Relaxed structures from a DFT study of the aqueous cleavage of the Si-O bond of Si(CH3)3-OSi(OH)3 (a cluster model of a silylated oxide or low-k film) by H2SO4; 3 further explicit waters, its parts already together

They can include metastable forms and fragments. Learned potentials proposed many of the starting structures.

The reactants' complex (3 C, 20 H, 11 O, 1 S and 2 Si atoms, singlet), relaxed in B3LYP-D4 in a continuum of water:
37
pbc="F F F"
C 3.538 0.348 0.972
Si 1.873 1.034 0.504
C 1.792 1.494 -1.294
C 1.373 2.449 1.607
O 0.76 -0.227 0.74
Si -0.44 -0.621 1.763
O 0.049 -0.649 3.321
O -1.007 -2.112 1.494
O -1.592 0.538 1.502
O -1.393 0.433 -2.446
S -2.55 1.126 -1.854
O -1.985 1.995 -0.649
O -3.511 0.185 -1.275
O -3.13 2.107 -2.747
O 1.301 -2.247 -1.09
O -0.924 -2.11 -2.29
O -2.799 -2.354 -0.517
H 3.795 -0.523 0.347
H 3.549 0.03 2.027
H 4.323 1.11 0.834
H 0.805 1.906 -1.55
H 1.98 0.619 -1.937
H 2.555 2.256 -1.523
H 2.09 3.28 1.497
H 1.365 2.153 2.669
H 0.372 2.826 1.344
H 0.52 0.117 3.684
H -1.684 -2.247 0.784
H -2.402 0.531 2.036
H 1.453 -3.096 -0.647
H -1.803 1.428 0.161
H 1.174 -1.59 -0.368
H -0.006 -2.215 -1.812
H -3.189 -1.47 -0.726
H -1.086 -1.113 -2.399
H -3.525 -2.997 -0.526
H -1.643 -2.395 -1.635

The products' complex (3 C, 20 H, 11 O, 1 S and 2 Si atoms, singlet), relaxed in B3LYP-D4 in a continuum of water:
37
pbc="F F F"
C 2.176 1.988 -1.775
Si 2.421 0.968 -0.246
C 3.709 1.662 0.899
C 2.729 -0.822 -0.633
O -0.847 -0.644 -1.818
Si -2.199 0.248 -1.715
O -3.408 -0.824 -1.335
O -2.123 1.467 -0.641
O -2.564 0.885 -3.171
O 0.694 -0.738 2.116
S 0.353 0.676 1.941
O 0.889 1.109 0.532
O -1.102 0.88 1.812
O 0.96 1.539 2.935
O -2.928 -0.969 2.671
O -2.831 -2.486 0.658
O -0.302 -2.401 0.223
H 1.347 1.589 -2.381
H 1.952 3.037 -1.523
H 3.091 1.97 -2.391
H 3.473 2.699 1.186
H 4.688 1.66 0.392
H 3.8 1.058 1.815
H 2.792 -1.43 0.282
H 3.688 -0.913 -1.171
H 1.936 -1.233 -1.274
H -4.313 -0.485 -1.248
H -1.749 1.287 0.255
H -2.157 1.724 -3.436
H 0.127 -1.873 0.944
H 0.258 -3.178 0.069
H -2.287 -0.258 2.428
H -3.782 -0.525 2.794
H -1.822 -2.584 0.519
H -2.932 -1.881 1.506
H -0.596 -1.277 -1.103
H -3.141 -1.925 -0.116
